Relaxed structures: amorphous Si50K30Ge20 oxide

A learned potential made each cell by melting and quenching, and DFT then relaxed it at 0 K.

A cell of the glass, with its volume free (Ge8K12O62Si20), relaxed in r2SCAN+rVV10:
102
Lattice="11.6095 0 0 0 11.6095 0 0 0 11.6095" pbc="T T T"
K 5.62 6.57 0.078
Si 8.283 1.848 0.279
O 9.719 2.625 0.309
Si 11.263 2.142 0.385
Si 1.883 6.665 0.449
O 8.586 0.258 0.57
O 10.87 5.084 0.645
O 5.944 9.134 0.638
Ge 9.305 5.831 0.815
O 3.026 7.758 0.816
O 9.604 7.562 0.916
Ge 10.094 10.991 0.861
O 11.347 0.632 0.964
Si 2.981 9.366 1.105
K 2.74 1.154 1.193
Si 5.591 3.09 1.17
O 7.209 2.508 1.25
O 0.621 3.078 1.296
O 1.471 9.941 1.463
O 1.5 5.685 1.681
O 5.757 4.631 1.816
Si 0.257 4.609 1.898
O 4.77 2.17 2.174
O 8.652 5.136 2.246
O 9.996 9.969 2.23
O 3.648 9.823 2.536
K 6.731 0.644 3.135
Ge 1.984 10.362 3.18
Ge 5.396 5.417 3.342
K 5.908 8.815 3.255
O 11.414 4.541 3.388
O 4.138 6.512 3.364
O 6.874 6.435 3.639
O 2.096 0.358 3.691
O 9.274 0.488 3.651
Si 8.335 5.744 3.703
Si 9.764 10.616 3.751
K 11.491 1.82 4.232
O 9.375 6.882 4.181
O 1.588 9.025 4.238
K 1.907 6.202 4.417
O 8.693 9.502 4.413
O 11.193 10.418 4.499
K 3.733 2.338 4.583
O 5.626 4.212 4.677
O 8.266 4.554 4.836
Si 9.206 8.17 5.18
Si 0.447 9.257 5.439
O 5.882 0.679 5.596
Si 6.888 4.287 5.697
O 10.671 8.371 5.792
K 10.885 5.041 6.048
O 1.816 4.138 6.099
O 8.122 7.761 6.317
K 3.583 11.163 6.31
O 1.304 7.984 6.353
O 0.954 10.444 6.543
O 6.996 2.947 6.582
Si 6.777 1.304 6.713
O 6.673 5.541 6.728
O 8.306 0.682 6.9
O 3.013 1.888 7.178
Si 7.006 7.051 7.224
O 5.642 7.952 7.236
Si 2.132 3.191 7.315
O 10.285 10.571 7.767
Si 1.697 8.078 7.883
O 0.626 2.749 8.008
O 3.235 8.637 8.043
Si 0.279 10.479 8.007
Si 9.21 0.11 8.108
O 6.087 1.152 8.245
O 9.443 5.051 8.346
O 1.631 6.59 8.538
Si 4.662 8.057 8.528
O 10.084 1.349 8.737
O 2.85 4.037 8.662
O 0.744 9.104 8.738
O 0.808 0.167 8.84
O 7.407 7 8.804
Si 0.055 1.607 8.98
O 4.451 6.513 9.108
K 6.519 3.994 9.195
O 8.193 11.052 9.2
Ge 2.924 5.648 9.256
Ge 8.894 6.249 9.396
Ge 6.897 0.509 9.666
K 3.73 1.626 9.678
K 11.607 4.784 9.711
O 10.13 7.458 9.75
O 5.258 9.016 9.66
O 7.684 1.905 10.368
O 0.31 2.162 10.497
O 5.687 11.409 10.671
O 2.506 5.63 10.952
O 8.311 5.578 10.993
Si 5.226 9.871 11.075
O 10.533 9.931 11.126
O 5.126 3.229 11.259
Ge 10.66 8.193 11.253
O 0.659 7.523 11.439
O 3.616 10.145 11.43

A cell of the glass, with its volume free (Ge8K12O62Si20), relaxed in r2SCAN+rVV10:
102
Lattice="11.8898 0 0 0 11.8898 0 0 0 11.8898" pbc="T T T"
Ge 10.682 0.659 0.014
O 2.515 10.469 0.125
O 4.035 5.203 0.858
O 10.339 6.738 0.865
Si 3.775 1.594 0.954
O 2.902 7.836 0.963
O 10.631 9.412 1.043
O 5.293 2.319 1.097
O 2.571 2.556 1.115
K 9.321 4.266 1.239
Ge 6.789 1.446 1.346
O 7.83 8.156 1.36
Ge 3.228 9.506 1.365
O 4.904 10.07 1.479
O 11.04 0.559 1.633
Ge 9.581 8.14 1.618
Ge 3.881 6.579 1.791
O 3.882 0.48 2.196
O 7.25 5.654 2.227
O 5.342 7.509 2.155
O 6.532 0 2.325
O 7.848 2.352 2.404
Si 6.919 7.173 2.433
Si 5.053 11.304 2.548
K 0.769 1.946 2.932
K 0.329 6.728 2.946
O 2.659 9.64 3.031
O 11.166 4.404 3.088
K 5.316 4.03 3.228
O 3.076 6.198 3.377
O 9.834 8.128 3.353
O 7.279 7.82 3.902
Si 8.164 2.138 4.005
O 4.821 10.783 4.071
O 8.997 0.794 4.386
O 8.997 3.448 4.418
Si 8.637 8.532 4.412
Si 3.589 9.775 4.375
Si 10.519 4.07 4.473
O 8.42 10.119 4.51
O 6.711 2.072 4.769
Ge 3.063 7.012 4.933
O 4.229 8.335 4.854
O 1.528 7.856 5.178
O 11.444 3.023 5.307
O 10.376 5.43 5.44
Si 8.67 11.448 5.402
O 2.653 10.271 5.597
O 9.081 7.96 5.865
O 0.147 0.633 6.133
O 3.227 5.786 6.149
O 7.528 5.612 6.2
O 0.174 9.825 6.241
O 7.348 11.87 6.24
Si 6.538 1.426 6.308
Ge 9.167 6.287 6.32
Si 1.627 9.115 6.298
O 9.834 11.094 6.46
Si 11.605 2.158 6.684
Si 11.403 11.183 6.812
O 5.113 1.26 6.918
K 2.65 0.944 7.177
O 7.485 2.482 7.185
O 10.084 1.878 7.262
O 5.079 4.49 7.54
Ge 6.397 5.665 7.524
O 5.148 6.938 7.627
O 2.246 8.631 7.646
O 0.766 2.764 7.67
Si 3.92 5.745 7.653
K 4.75 9.7 7.686
K 0.529 5.386 7.943
O 9.652 6.298 8.011
Si 8.817 2.372 8.095
O 11.739 11.285 8.393
O 9.214 3.843 8.672
O 2.978 5.629 8.887
O 7.287 5.676 9.031
Si 8.889 5.346 9.114
O 8.398 1.415 9.341
K 5.347 2.38 9.34
O 2.2 11.452 9.652
Si 0.579 11.366 9.834
K 2.169 7.954 10.102
O 4.57 10.35 10.207
O 9.371 5.77 10.582
O 0.097 6.392 10.611
O 0.183 9.971 10.63
O 0.109 0.749 10.697
O 9.996 8.335 10.692
Si 3.391 11.206 10.794
Si 8.263 2.016 10.863
O 7.427 3.339 10.986
Si 10.559 6.804 11.091
K 1.934 4.358 11.219
O 9.766 11.091 11.154
Si 10.617 9.722 11.315
O 3.877 0.775 11.398
K 6.93 10.135 11.408
O 9.757 2.118 11.486
K 6.318 5.469 11.567
O 7.465 0.836 11.75

A cell of the glass, with its volume free (Ge8K12O62Si20), relaxed in r2SCAN+rVV10:
102
Lattice="12.0707 0 0 0 12.0707 0 0 0 12.0707" pbc="T T T"
O 10.207 2.959 0.142
O 4.965 5.645 0.111
O 9.218 6.222 0.078
O 9.329 9.589 0.139
Si 1.065 5.286 0.169
O 4.472 8.251 0.237
Si 9.145 1.782 0.404
Si 10.601 6.844 0.421
O 5.755 11.308 0.621
O 9.826 0.368 0.796
O 11.831 5.907 0.919
O 4.921 1.723 1.095
Si 4.91 6.933 1.102
O 1.869 0.493 1.174
K 7.576 4.796 1.315
O 2.036 4.789 1.362
O 6.411 7.209 1.61
O 8.15 2.164 1.661
O 10.595 7.931 1.711
Si 9.616 9.227 1.734
Si 5.246 0.278 1.754
K 1.163 8.928 2.091
O 3.846 6.761 2.291
O 10.566 10.445 2.337
Si 10.236 12.024 2.316
O 8.259 9.051 2.539
O 3.964 11.706 2.48
Si 2.482 0.333 2.674
O 11.389 0.985 2.779
Ge 2.505 5.726 2.806
O 6.37 0.536 2.89
Si 7.785 1.326 3.026
Ge 7.336 7.585 3.158
O 8.936 0.22 3.267
O 2.717 1.757 3.381
O 8.348 6.225 3.44
K 10.897 5.596 3.549
O 1.587 11.36 3.545
O 1.341 6.694 3.589
O 3.242 4.478 3.811
O 0.553 3.332 3.969
Ge 11.651 1.901 4.254
O 7.651 2.347 4.26
Ge 2.283 3.145 4.449
O 6.306 8.047 4.425
K 5.424 10.379 4.754
O 10.204 2.642 4.896
K 5.001 1.832 5.295
O 0.317 0.83 5.409
Ge 1.698 11.723 5.354
Si 8.69 2.526 5.56
O 3.359 11.871 5.606
K 7.017 5.888 5.808
O 2.651 2.897 6.07
K 1.69 7.489 6.162
O 8.712 1.056 6.303
O 1.059 10.286 6.266
O 8.294 3.72 6.481
O 6.23 12.043 6.614
Si 7.649 0.203 7.214
K 11.083 1.607 7.622
O 8.476 10.877 7.612
Si 0.698 10.926 7.751
O 11.126 10.884 7.833
O 1.302 0.301 7.858
K 3.938 11.994 8.098
O 1.695 6.145 8.329
K 1.787 3.408 8.445
Si 9.738 10.698 8.598
O 7.585 1.062 8.658
O 1.266 9.95 8.971
K 8.375 3.944 9.182
O 9.736 9.296 9.434
O 10.866 3.015 9.618
Ge 2.609 6.342 9.72
O 9.601 11.869 9.749
O 3.671 7.798 9.774
O 3.76 4.991 9.888
O 6.453 5.605 9.939
Si 8.121 0.413 10.034
O 4.764 10.081 10.502
Si 1.323 10.393 10.535
O 7.143 11.246 10.474
O 4.97 0.639 10.573
Si 5.203 5.009 10.667
O 1.964 11.863 10.725
O 5.472 3.381 10.962
K 7.441 7.754 10.964
Si 3.789 8.841 10.987
Ge 10.562 9.29 10.989
Si 11.44 2.945 11.068
Si 5.642 11.313 11.076
O 8.189 1.554 11.178
O 11.235 7.719 11.228
O 11.9 10.405 11.175
O 2.775 2.188 11.336
O 0.503 4.088 11.327
O 1.822 6.392 11.325
O 2.307 9.408 11.376
O 0.195 1.572 11.462
Ge 4.507 2.077 11.501
Si 1.67 1.036 11.731

A cell of the glass, with its volume free (Ge8K12O62Si20), relaxed in r2SCAN+rVV10:
102
Lattice="12.0661 0 0 0 12.0661 0 0 0 12.0661" pbc="T T T"
Ge 9.164 2.28 0.002
O 1.159 2.601 0.099
O 1.391 10.327 0.162
Ge 10.274 4.941 0.597
K 4.345 6.53 0.563
O 7.782 3.347 0.69
K 8.766 8.67 0.715
O 8.727 0.73 0.8
O 3.667 2.205 0.916
O 10.427 3.244 0.903
Si 7.424 4.925 1.002
Si 0.071 7.293 0.973
O 11.718 5.729 1.146
O 8.892 5.661 1.416
O 1.615 7.433 1.427
Si 1.573 10.777 1.673
O 1.82 0.308 1.774
O 6.26 5.292 1.973
O 11.195 8.181 1.995
Si 3.077 1.274 2.089
O 4.288 0.213 2.386
O 2.724 9.867 2.402
Ge 8.495 0.249 2.452
O 0.175 10.56 2.513
O 6.789 0.544 2.702
O 8.729 10.606 2.729
Ge 2.35 8.193 2.89
Si 11.728 9.17 3.194
O 2.702 2.197 3.368
Si 5.426 0.339 3.526
O 9.457 1.06 3.637
O 3.558 7.249 3.558
O 8.262 8.221 3.671
O 0.917 8.46 3.943
K 9.571 5.929 3.993
Si 8.939 9.582 4.034
O 8.488 3.555 4.125
K 6.008 4.189 4.232
K 5.796 8.214 4.168
O 10.576 9.5 4.255
K 0.078 0.695 4.368
O 5.043 1.652 4.382
O 5.44 11.082 4.491
Si 8.905 2.185 4.724
Si 3.516 2.172 4.815
K 2.047 5.543 5.426
O 8.457 10.276 5.444
O 2.782 0.912 5.543
O 7.678 1.487 5.605
O 3.658 3.537 5.551
O 10.213 2.107 5.746
O 11.646 6.464 5.753
Ge 5.086 11.063 6.233
O 0.85 11.412 6.547
O 9.914 4.561 6.568
O 3.445 10.683 6.597
K 0.351 8.904 6.688
Si 2.311 11.939 6.718
O 6.243 9.856 6.813
O 5.556 0.536 6.929
Si 10.755 5.94 6.93
Si 7.837 10.257 6.931
Si 7.11 1.017 7.027
Si 10.462 3.101 6.99
O 12.039 3.148 7.333
O 9.529 6.983 7.29
O 7.969 11.776 7.54
O 8.588 9.308 7.988
O 2.686 0.674 8.096
O 7.077 2.198 8.135
K 4.094 3.259 8.147
O 2.022 4.756 8.091
O 9.649 2.547 8.302
O 11.559 5.556 8.309
Si 0.562 4.288 8.4
Si 9.334 7.967 8.542
Si 8.246 2.876 9.063
O 7.928 4.476 9.077
O 10.809 8.331 9.085
K 10.452 11.777 9.192
Si 2.367 0.592 9.679
O 8.397 7.28 9.69
O 0.779 0.867 9.933
O 0.295 3.694 9.903
O 0.825 9.485 9.912
K 2.003 6.49 10.109
O 2.82 11.218 10.242
O 3.244 1.804 10.343
Ge 8.334 5.644 10.319
O 8.156 2.192 10.515
Si 11.441 8.963 10.496
Ge 0.079 2.23 10.836
O 9.911 5.155 10.938
Si 2.168 9.828 10.85
O 3.161 8.636 11.014
O 10.552 1.607 11.054
O 10.384 9.927 11.124
O 3.361 4.545 11.269
O 11.841 7.687 11.503
Ge 2.814 3.007 11.634
O 7.124 5.664 11.57
K 5.973 1.361 12.023

A cell of the glass, with its volume free (Ge8K12O62Si20), relaxed in r2SCAN+rVV10:
102
Lattice="11.5874 0 0 0 11.5874 0 0 0 11.5874" pbc="T T T"
Si 10.032 8.788 0.001
O 11.445 9.443 0.019
Ge 5.736 1.545 0.188
O 9.834 7.134 0.238
O 6.877 2.835 0.524
O 7.876 5.349 0.844
O 1.889 2.629 0.937
Si 6.492 4.429 0.948
O 5.941 9.726 0.896
K 1.467 11.234 0.93
O 8.979 9.516 1.032
O 3.728 6.589 1.409
Si 2.569 7.744 1.463
O 5.191 0.628 1.608
Si 6.055 10.882 2.058
O 7.581 11.425 2.118
O 1.225 7.182 2.185
O 5.749 4.604 2.305
Si 8.838 10.42 2.349
O 3.105 8.962 2.396
Si 1.532 2.749 2.554
O 0.427 1.53 2.722
O 10.155 11.266 2.713
O 1.12 4.177 2.995
K 10.091 4.8 3.122
O 10.523 8.103 3.201
O 2.88 2.1 3.295
K 6.21 7.051 3.33
O 5.612 10.202 3.431
Si 0.428 7.586 3.543
O 2.31 11.169 3.519
O 8.392 9.45 3.591
Ge 10.717 0.987 3.74
K 5.725 2.494 3.735
Si 2.594 9.608 3.801
O 9.671 2.354 3.994
K 3.313 5.085 4.179
O 1.259 8.804 4.246
Si 9.351 8.37 4.325
Si 2.922 0.895 4.374
O 0.243 6.392 4.588
O 8.58 6.984 4.736
O 4.403 0.401 4.819
O 7.773 4.05 4.906
O 3.685 9.463 4.974
Si 5.047 10.469 4.965
O 11.093 0.283 5.298
O 7.435 1.136 5.308
Ge 8.458 2.465 5.337
O 5.718 5.753 5.536
O 3.932 3.078 5.594
O 1.996 1.028 5.663
O 9.814 8.777 5.811
O 11.254 4.28 5.954
Si 6.93 4.899 6.075
Si 0.254 5.797 6.139
O 5.863 10.136 6.233
Si 0.633 0.651 6.47
Ge 9.011 7.106 6.576
K 8.231 10.755 6.715
O 1.644 6.046 6.815
O 9.307 2.714 6.897
K 0.741 8.734 6.939
O 8.046 5.668 7.001
O 10.661 6.592 7.007
Ge 4.694 3.171 7.071
O 6.396 3.661 7.089
O 0.208 2.018 7.226
Si 10.815 3.28 7.158
K 4.115 6.742 7.419
O 0.836 11.103 7.528
K 3.54 10.808 7.73
O 8.28 8.155 7.844
O 4.465 1.685 8.188
O 4.055 4.15 8.52
O 10.949 4.072 8.564
O 2.481 8.501 8.86
K 7.628 2.808 9.191
Ge 3.711 2.68 9.443
K 0.683 6.46 9.414
Si 8.041 8.299 9.421
O 6.76 9.299 9.615
K 10.983 11.481 9.685
O 2.021 2.591 9.91
Si 10.508 3.676 10.104
O 9.347 9.015 10.081
O 9.967 2.218 10.241
O 7.768 6.913 10.232
Si 3.276 8.481 10.201
O 4.28 7.157 10.291
O 9.422 4.874 10.42
O 4.158 9.891 10.368
O 6.324 0.292 10.655
Ge 5.838 10.169 10.785
O 4.37 2.302 11.031
O 0.202 4.119 11.049
O 2.681 4.858 11.097
Si 1.7 3.546 11.218
Si 8.737 6.069 11.241
O 5.572 4.939 11.25
Ge 4.108 5.829 11.43
O 2.355 8.307 11.559

A cell of the glass, with its volume free (Ge8K12O62Si20), relaxed in r2SCAN+rVV10:
102
Lattice="11.6543 0 0 0 11.6543 0 0 0 11.6543" pbc="T T T"
Si 9.577 8.885 0.06
O 6.183 1.864 0.197
Si 5.562 6.39 0.165
O 3.286 9.666 0.294
O 1.627 0.069 0.374
O 4.486 5.19 0.376
O 9.184 5.709 0.643
O 8.1 8.808 0.586
Si 4.69 1.909 0.835
O 4.228 0.352 0.876
O 9.145 0.561 0.856
K 6.714 10.852 1.166
O 9.63 3.178 1.252
O 10.668 8.882 1.276
O 7.153 4.101 1.466
O 11.49 1.445 1.638
Si 8.733 4.492 1.556
O 5.981 6.793 1.703
Si 9.905 1.657 1.784
Si 1.086 0.423 1.931
O 1.431 8.322 2.11
O 4.932 2.538 2.325
Si 0.061 9.135 2.454
O 0.423 10.712 2.592
O 2.175 1.1 2.817
O 3.557 6.507 2.761
Ge 6.251 3.571 2.877
O 8.899 5.076 3.046
Si 5.154 6.439 3.063
K 8.258 8.055 3.108
O 9.431 1.567 3.328
Ge 2.551 7.828 3.341
O 6.248 9.93 3.378
K 2.381 3.542 3.649
O 5.5 4.958 3.642
O 3.616 9.184 3.677
O 11.513 5.426 3.926
O 11.092 8.544 3.854
O 7.267 2.816 4.064
O 5.533 7.499 4.243
Si 5.186 9.144 4.21
Si 9.937 5.125 4.287
Si 8.79 2.349 4.627
O 1.688 7.219 4.699
Ge 11.525 7.07 4.801
K 6.364 0.353 5.001
O 9.692 3.689 5.006
O 9.665 6.531 5.049
K 2.298 11.285 4.955
O 4.621 2.359 5.609
O 5.101 9.789 5.717
O 8.554 1.511 5.923
O 1.898 2.292 6.075
O 11.611 7.157 6.596
Si 3.474 2.186 6.653
K 4.806 5.594 6.849
O 0.96 4.731 6.901
O 2.099 9.723 6.9
K 6.669 2.961 7.025
Si 5.68 9.364 7.198
O 7.199 9.045 7.302
Si 1.51 3.274 7.408
Si 1.019 6.266 7.426
O 2.542 6.793 7.367
O 3.536 0.782 7.525
K 8.992 7.198 7.502
O 3.162 3.416 7.744
O 4.683 8.143 7.655
Ge 2.933 8.506 7.689
O 7.137 5.341 7.9
K 9.807 2.76 8.107
O 5.22 10.555 8.279
O 0.631 2.548 8.464
K 0.691 11.391 8.689
Si 4.416 0.205 8.752
O 0.618 6.392 8.995
O 5.518 1.353 9.115
O 2.635 8.855 9.415
O 5.242 4.277 9.518
Ge 7.225 4.901 9.54
O 9.118 5.289 9.708
O 7.682 3.121 9.76
K 6.991 8.817 9.89
O 3.439 11.577 10.04
O 10.379 1.09 10.121
Ge 6.821 1.698 10.238
O 2.283 4.7 10.25
O 7.807 0.245 10.308
Si 1.199 5.917 10.432
Ge 3.951 4.219 10.649
O 9.985 7.629 10.707
O 9.807 10.238 10.805
Si 9.385 0.166 10.886
Si 9.931 6.007 10.893
O 6.826 6.052 10.878
Ge 3.144 8.246 10.939
K 0.579 2.637 10.998
O 11.47 5.416 11.138
O 4.787 7.628 11.067
O 1.927 7.055 11.336
O 3.633 2.694 11.53
Si 3.119 11.24 11.613
